Relaxed structures from a DFT study of benzene adsorbed on amorphous Si2N2O with 1.7 NH2, 3.4 OH and 3.4 NH per nm²

They can include metastable forms and reference structures, such as a clean host or a free molecule. Learned potentials proposed many of the starting structures, and made any amorphous part.

A slab (C6H30N38O18Si35), relaxed in r2SCAN+rVV10 with the first 43 atoms held:
127
Lattice="10.922 0 0 0.0679 10.7905 0 0 0 33" pbc="T T F"
H 0.708 9.594 5
H 10.115 7.177 5.79
N 0.896 10.101 5.853
H 7.609 5.787 5.981
H 4.85 7.588 6.139
H 3.106 3.447 6.18
H 0.412 4.178 6.151
H 6.426 8.573 6.28
H 3.903 5.499 6.486
H 7.761 3.693 6.649
O 9.733 1.228 6.785
H 4.053 0.94 6.923
N 7.094 8.241 6.956
Si 10.594 10.637 6.956
N 2.712 3.195 7.079
Si 4.576 6.609 7.206
Si 7.427 6.565 7.23
Si 10.137 7.73 7.165
N 9.49 9.339 7.226
N 7.232 0.273 7.261
Si 1.631 9.395 7.302
H 3.095 9.39 7.338
N 7.762 3.068 7.436
Si 1.142 3.917 7.402
H 6.286 0.528 7.525
Si 8.35 1.5 7.583
N 0.922 7.84 7.628
Si 3.59 1.934 7.909
Si 7.85 9.495 7.861
N 6.018 6.035 8.082
N 8.939 6.819 8.06
N 0.775 10.541 8.269
N 3.588 7.161 8.469
O 0.424 2.97 8.571
N 1.164 5.246 8.554
Si 1.85 6.815 8.665
O 4.874 2.335 8.835
O 2.588 1.441 9.069
Si 8.107 3.356 9.133
N 8.503 1.684 9.304
N 9.365 4.446 9.44
Si 9.002 6.091 9.548
Si 0.161 4.258 9.594
Si 1.458 0.441 9.607
N 7.651 9.655 9.613
Si 6.161 5.466 9.729
N 6.686 3.828 9.954
Si 3.833 7.178 10.188
Si 7.764 0.535 10.253
Si 5.567 2.564 10.29
O 10.338 6.605 10.29
N 2.102 7.257 10.347
O 2.45 10.036 10.268
N 7.523 6.308 10.388
O 4.796 5.892 10.498
N 0.431 1.041 10.886
N 6.266 1.106 10.967
O 4.388 8.379 11.137
Si 1.806 8.783 11.066
N 0.133 9.108 11.069
O 4.604 3.358 11.307
N 0.422 4.017 11.322
Si 7.958 9.211 11.327
Si 10.425 7.639 11.55
N 8.797 10.729 11.533
Si 10.464 10.613 11.675
Si 0.834 2.415 11.869
Si 8.003 6.412 12.03
N 8.826 7.913 11.973
N 2.453 2.229 12.328
N 6.639 9.339 12.433
Si 5.928 0.185 12.458
Si 3.679 3.374 12.606
Si 10.752 5.072 12.708
N 0.367 6.74 12.699
N 2.304 8.69 12.718
Si 3.983 8.98 12.657
N 8.986 5.15 12.753
N 4.314 10.689 12.758
O 3.178 4.821 13.106
O 10.907 2.147 13.268
N 6.875 6.448 13.291
O 10.714 10.47 13.304
Si 3.243 1.127 13.417
O 6.609 1.032 13.692
Si 6.444 8.095 13.712
Si 1.369 7.68 13.777
N 4.358 2.426 13.895
O 6.736 3.759 13.938
N 4.775 8.205 13.936
Si 7.72 5.056 13.984
Si 0.333 0.869 14.228
N 0.612 4.576 14.156
Si 6.005 2.37 14.398
H 4.24 7.486 14.416
N 2.013 0.662 14.513
H 0.346 3.681 14.536
Si 2.251 5.027 14.468
H 10.766 9.099 14.487
N 2.348 6.691 14.771
O 0.469 8.476 14.886
O 7.332 8.502 15.03
H 2.284 10.706 15.171
H 3.348 3.39 15.429
H 7.804 7.762 15.431
N 8.314 5.28 15.564
H 9.29 5.536 15.649
H 9.549 0.872 15.653
O 10.508 0.954 15.663
O 2.834 4.163 15.718
H 2.32 6.974 15.746
N 6.292 2.188 16.072
H 8.071 4.599 16.269
H 6.236 1.259 16.462
H 5.913 2.859 16.723
H 5.807 9.665 16.775
H 3.765 0.388 16.941
C 4.852 9.293 17.127
C 3.742 10.128 17.199
H 5.599 7.302 17.401
C 4.734 7.952 17.469
C 2.508 9.619 17.593
H 1.637 10.264 17.627
C 3.506 7.444 17.883
C 2.392 8.276 17.936
H 3.414 6.395 18.145
H 1.43 7.879 18.24

A slab (C6H30N38O18Si35), relaxed in r2SCAN+rVV10 with the first 43 atoms held:
127
Lattice="10.922 0 0 0.0679 10.7905 0 0 0 33" pbc="T T F"
H 0.708 9.594 5
H 10.115 7.177 5.79
N 0.896 10.101 5.853
H 7.609 5.787 5.981
H 4.85 7.588 6.139
H 3.106 3.447 6.18
H 0.412 4.178 6.151
H 6.426 8.573 6.28
H 3.903 5.499 6.486
H 7.761 3.693 6.649
O 9.733 1.228 6.785
H 4.053 0.94 6.923
N 7.094 8.241 6.956
Si 10.594 10.637 6.956
N 2.712 3.195 7.079
Si 4.576 6.609 7.206
Si 7.427 6.565 7.23
Si 10.137 7.73 7.165
N 9.49 9.339 7.226
N 7.232 0.273 7.261
Si 1.631 9.395 7.302
H 3.095 9.39 7.338
N 7.762 3.068 7.436
Si 1.142 3.917 7.402
H 6.286 0.528 7.525
Si 8.35 1.5 7.583
N 0.922 7.84 7.628
Si 3.59 1.934 7.909
Si 7.85 9.495 7.861
N 6.018 6.035 8.082
N 8.939 6.819 8.06
N 0.775 10.541 8.269
N 3.588 7.161 8.469
O 0.424 2.97 8.571
N 1.164 5.246 8.554
Si 1.85 6.815 8.665
O 4.874 2.335 8.835
O 2.588 1.441 9.069
Si 8.107 3.356 9.133
N 8.503 1.684 9.304
N 9.365 4.446 9.44
Si 9.002 6.091 9.548
Si 0.161 4.258 9.594
Si 1.457 0.441 9.608
N 7.654 9.661 9.612
Si 6.165 5.469 9.731
N 6.687 3.83 9.953
Si 3.832 7.176 10.186
Si 7.767 0.539 10.259
Si 5.567 2.57 10.288
O 10.335 6.608 10.292
N 2.1 7.254 10.346
O 2.447 10.033 10.268
N 7.525 6.31 10.395
O 4.799 5.895 10.5
N 0.432 1.04 10.888
N 6.268 1.115 10.975
O 4.382 8.378 11.133
Si 1.802 8.779 11.063
N 0.131 9.108 11.072
O 4.591 3.371 11.286
N 0.418 4.022 11.322
Si 7.957 9.208 11.32
N 8.796 10.728 11.54
Si 10.424 7.64 11.554
Si 10.465 10.613 11.683
Si 0.831 2.422 11.866
Si 8.011 6.413 12.039
N 8.826 7.917 11.977
N 2.451 2.238 12.323
Si 5.915 0.174 12.447
N 6.624 9.329 12.408
Si 3.685 3.377 12.596
Si 3.975 8.979 12.65
Si 10.744 5.074 12.717
N 0.364 6.742 12.706
N 2.302 8.678 12.716
N 4.301 10.684 12.741
N 8.985 5.155 12.766
O 3.198 4.825 13.111
O 10.899 2.145 13.261
N 6.879 6.459 13.302
O 10.722 10.469 13.313
Si 3.248 1.133 13.405
O 6.588 0.966 13.725
Si 6.431 8.095 13.697
O 6.817 3.686 13.804
Si 1.375 7.671 13.778
N 4.383 2.417 13.863
N 4.762 8.201 13.933
Si 7.69 5.052 13.986
N 0.626 4.564 14.146
Si 0.342 0.878 14.225
Si 6.034 2.367 14.363
H 4.226 7.461 14.383
N 2.022 0.688 14.51
Si 2.258 5.009 14.465
H 10.781 9.084 14.527
H 0.339 3.692 14.558
N 2.355 6.679 14.788
O 0.508 8.477 14.908
O 7.338 8.474 15.012
H 2.253 0.02 15.239
H 7.262 9.393 15.289
H 3.364 3.384 15.466
N 8.056 5.228 15.628
H 9.561 0.979 15.656
O 10.523 0.977 15.666
O 2.825 4.148 15.721
H 2.177 6.897 15.763
H 8.494 6.09 15.923
N 6.346 2.307 16.039
H 8.412 4.439 16.146
H 6.274 3.179 16.547
H 5.927 1.563 16.581
H 4.451 8.062 16.823
H 2.158 9.034 16.782
C 2.98 9.577 17.239
C 4.26 9.031 17.267
H 1.681 0.472 17.749
C 2.677 0.043 17.79
H 6.294 9.3 17.896
C 5.301 9.734 17.863
C 4.995 0.194 18.426
C 3.719 0.749 18.38
H 3.536 1.729 18.806
H 5.804 0.734 18.907

A slab (C6H30N38O18Si35), relaxed in r2SCAN+rVV10 with the first 43 atoms held:
127
Lattice="10.922 0 0 0.0679 10.7905 0 0 0 33" pbc="T T F"
H 0.708 9.594 5
H 10.115 7.177 5.79
N 0.896 10.101 5.853
H 7.609 5.787 5.981
H 4.85 7.588 6.139
H 3.106 3.447 6.18
H 0.412 4.178 6.151
H 6.426 8.573 6.28
H 3.903 5.499 6.486
H 7.761 3.693 6.649
O 9.733 1.228 6.785
H 4.053 0.94 6.923
N 7.094 8.241 6.956
Si 10.594 10.637 6.956
N 2.712 3.195 7.079
Si 4.576 6.609 7.206
Si 7.427 6.565 7.23
Si 10.137 7.73 7.165
N 9.49 9.339 7.226
N 7.232 0.273 7.261
Si 1.631 9.395 7.302
H 3.095 9.39 7.338
N 7.762 3.068 7.436
Si 1.142 3.917 7.402
H 6.286 0.528 7.525
Si 8.35 1.5 7.583
N 0.922 7.84 7.628
Si 3.59 1.934 7.909
Si 7.85 9.495 7.861
N 6.018 6.035 8.082
N 8.939 6.819 8.06
N 0.775 10.541 8.269
N 3.588 7.161 8.469
O 0.424 2.97 8.571
N 1.164 5.246 8.554
Si 1.85 6.815 8.665
O 4.874 2.335 8.835
O 2.588 1.441 9.069
Si 8.107 3.356 9.133
N 8.503 1.684 9.304
N 9.365 4.446 9.44
Si 9.002 6.091 9.548
Si 0.161 4.258 9.594
Si 1.458 0.441 9.607
N 7.651 9.656 9.613
Si 6.162 5.467 9.729
N 6.686 3.828 9.954
Si 3.833 7.179 10.188
Si 7.764 0.536 10.253
Si 5.567 2.564 10.291
O 10.337 6.606 10.289
N 2.102 7.258 10.347
O 2.45 10.037 10.268
N 7.523 6.309 10.389
O 4.796 5.893 10.499
N 0.432 1.042 10.885
N 6.266 1.107 10.968
O 4.387 8.381 11.136
Si 1.806 8.784 11.066
N 0.134 9.109 11.07
O 4.604 3.36 11.308
N 0.424 4.019 11.321
Si 7.959 9.212 11.327
Si 10.426 7.64 11.549
N 8.797 10.73 11.534
Si 10.464 10.614 11.676
Si 0.835 2.417 11.867
Si 8.005 6.414 12.03
N 8.827 7.915 11.974
N 2.453 2.23 12.328
N 6.639 9.339 12.433
Si 5.927 0.185 12.459
Si 3.68 3.375 12.607
Si 10.754 5.073 12.706
N 8.989 5.151 12.75
N 0.368 6.741 12.699
N 2.304 8.69 12.718
Si 3.982 8.982 12.656
N 4.313 10.69 12.759
O 3.179 4.822 13.109
O 10.903 2.15 13.264
N 6.881 6.45 13.294
O 10.715 10.473 13.305
Si 3.242 1.129 13.419
O 6.609 1.03 13.695
Si 6.442 8.094 13.713
Si 1.369 7.681 13.777
N 4.359 2.427 13.897
O 6.734 3.759 13.916
N 4.773 8.202 13.933
Si 7.722 5.052 13.979
Si 0.331 0.876 14.227
N 0.612 4.577 14.155
Si 6.008 2.373 14.393
H 4.236 7.484 14.412
N 2.01 0.674 14.514
H 0.345 3.682 14.535
Si 2.25 5.027 14.469
H 10.775 9.107 14.487
N 2.348 6.692 14.775
O 0.468 8.476 14.885
O 7.316 8.505 15.039
H 2.286 10.749 15.206
H 3.349 3.391 15.428
H 7.808 7.776 15.434
H 9.546 0.885 15.65
N 8.313 5.254 15.562
O 10.504 0.966 15.661
O 2.833 4.163 15.719
H 9.285 5.519 15.655
H 2.306 6.974 15.75
N 6.311 2.208 16.066
H 8.073 4.559 16.254
H 6.274 1.283 16.466
H 5.93 2.88 16.716
H 5.772 9.726 16.674
H 3.913 0.66 16.913
C 4.799 9.466 17.072
C 3.792 10.418 17.19
H 5.332 7.404 17.333
C 4.548 8.147 17.433
C 2.529 10.05 17.646
H 1.738 10.789 17.714
C 3.292 7.78 17.905
C 2.279 8.729 18.002
H 3.101 6.75 18.188
H 1.294 8.44 18.348

A slab (C6H30N38O18Si35), relaxed in r2SCAN+rVV10 with the first 43 atoms held:
127
Lattice="10.922 0 0 0.0679 10.7905 0 0 0 33" pbc="T T F"
H 0.708 9.594 5
H 10.115 7.177 5.79
N 0.896 10.101 5.853
H 7.609 5.787 5.981
H 4.85 7.588 6.139
H 3.106 3.447 6.18
H 0.412 4.178 6.151
H 6.426 8.573 6.28
H 3.903 5.499 6.486
H 7.761 3.693 6.649
O 9.733 1.228 6.785
H 4.053 0.94 6.923
N 7.094 8.241 6.956
Si 10.594 10.637 6.956
N 2.712 3.195 7.079
Si 4.576 6.609 7.206
Si 7.427 6.565 7.23
Si 10.137 7.73 7.165
N 9.49 9.339 7.226
N 7.232 0.273 7.261
Si 1.631 9.395 7.302
H 3.095 9.39 7.338
N 7.762 3.068 7.436
Si 1.142 3.917 7.402
H 6.286 0.528 7.525
Si 8.35 1.5 7.583
N 0.922 7.84 7.628
Si 3.59 1.934 7.909
Si 7.85 9.495 7.861
N 6.018 6.035 8.082
N 8.939 6.819 8.06
N 0.775 10.541 8.269
N 3.588 7.161 8.469
O 0.424 2.97 8.571
N 1.164 5.246 8.554
Si 1.85 6.815 8.665
O 4.874 2.335 8.835
O 2.588 1.441 9.069
Si 8.107 3.356 9.133
N 8.503 1.684 9.304
N 9.365 4.446 9.44
Si 9.002 6.091 9.548
Si 0.161 4.258 9.594
Si 1.458 0.441 9.607
N 7.651 9.655 9.613
Si 6.161 5.466 9.729
N 6.686 3.828 9.954
Si 3.833 7.179 10.188
Si 7.764 0.534 10.252
Si 5.567 2.564 10.29
O 10.337 6.606 10.289
N 2.102 7.258 10.347
O 2.449 10.036 10.268
N 7.523 6.308 10.389
O 4.796 5.893 10.499
N 0.432 1.042 10.886
N 6.265 1.104 10.964
O 4.387 8.38 11.137
Si 1.804 8.783 11.066
N 0.132 9.108 11.07
O 4.606 3.358 11.31
N 0.423 4.018 11.322
Si 7.958 9.21 11.327
Si 10.425 7.639 11.55
N 8.796 10.729 11.533
Si 10.463 10.614 11.676
Si 0.835 2.417 11.868
Si 8.003 6.412 12.03
N 8.826 7.913 11.975
N 2.453 2.231 12.329
N 6.638 9.338 12.433
Si 5.927 0.185 12.456
Si 3.68 3.375 12.608
Si 10.752 5.072 12.707
N 0.367 6.74 12.699
N 2.303 8.691 12.718
Si 3.98 8.982 12.656
N 8.986 5.15 12.754
N 4.313 10.69 12.759
O 3.18 4.822 13.109
O 10.906 2.15 13.266
N 6.876 6.449 13.292
O 10.714 10.473 13.304
Si 3.242 1.129 13.419
O 6.611 1.034 13.686
Si 6.44 8.094 13.713
Si 1.367 7.681 13.777
N 4.358 2.427 13.899
O 6.736 3.76 13.946
N 4.771 8.203 13.934
Si 7.721 5.057 13.986
Si 0.331 0.873 14.228
N 0.612 4.577 14.156
Si 6.006 2.368 14.398
H 4.233 7.487 14.416
N 2.011 0.668 14.514
H 0.346 3.682 14.537
Si 2.25 5.028 14.47
H 10.766 9.102 14.483
N 2.346 6.693 14.775
O 0.464 8.476 14.883
O 7.313 8.501 15.041
H 2.283 10.723 15.186
H 3.346 3.392 15.432
H 7.794 7.766 15.44
N 8.318 5.283 15.564
H 9.292 5.542 15.65
H 9.547 0.884 15.652
O 10.506 0.962 15.662
O 2.832 4.165 15.72
H 2.303 6.972 15.751
N 6.298 2.164 16.069
H 8.074 4.606 16.273
H 6.271 1.224 16.437
H 5.909 2.809 16.739
H 5.677 9.427 16.757
H 3.844 0.387 16.907
C 4.691 9.185 17.137
C 3.696 10.156 17.204
H 5.182 7.122 17.463
C 4.41 7.881 17.525
C 2.417 9.821 17.639
H 1.636 10.573 17.669
C 3.137 7.546 17.978
C 2.138 8.514 18.026
H 2.921 6.527 18.281
H 1.14 8.251 18.356
